Relaxed crystal structures

LiFe6Ga6 (Immm), relaxed in r2SCAN:
{"group": "Immm", "cell": {"a": 4.977, "b": 8.436, "c": 8.611}, "sites": [["Li", "2a", 0, 0, 0], ["Fe", "4h", 0, 0.2508, 0.5], ["Fe", "8k", 0.25, 0.25, 0.25], ["Ga", "4g", 0, 0.2969, 0], ["Ga", "4i", 0, 0, 0.3355], ["Ga", "4j", 0.5, 0, 0.1686]]}
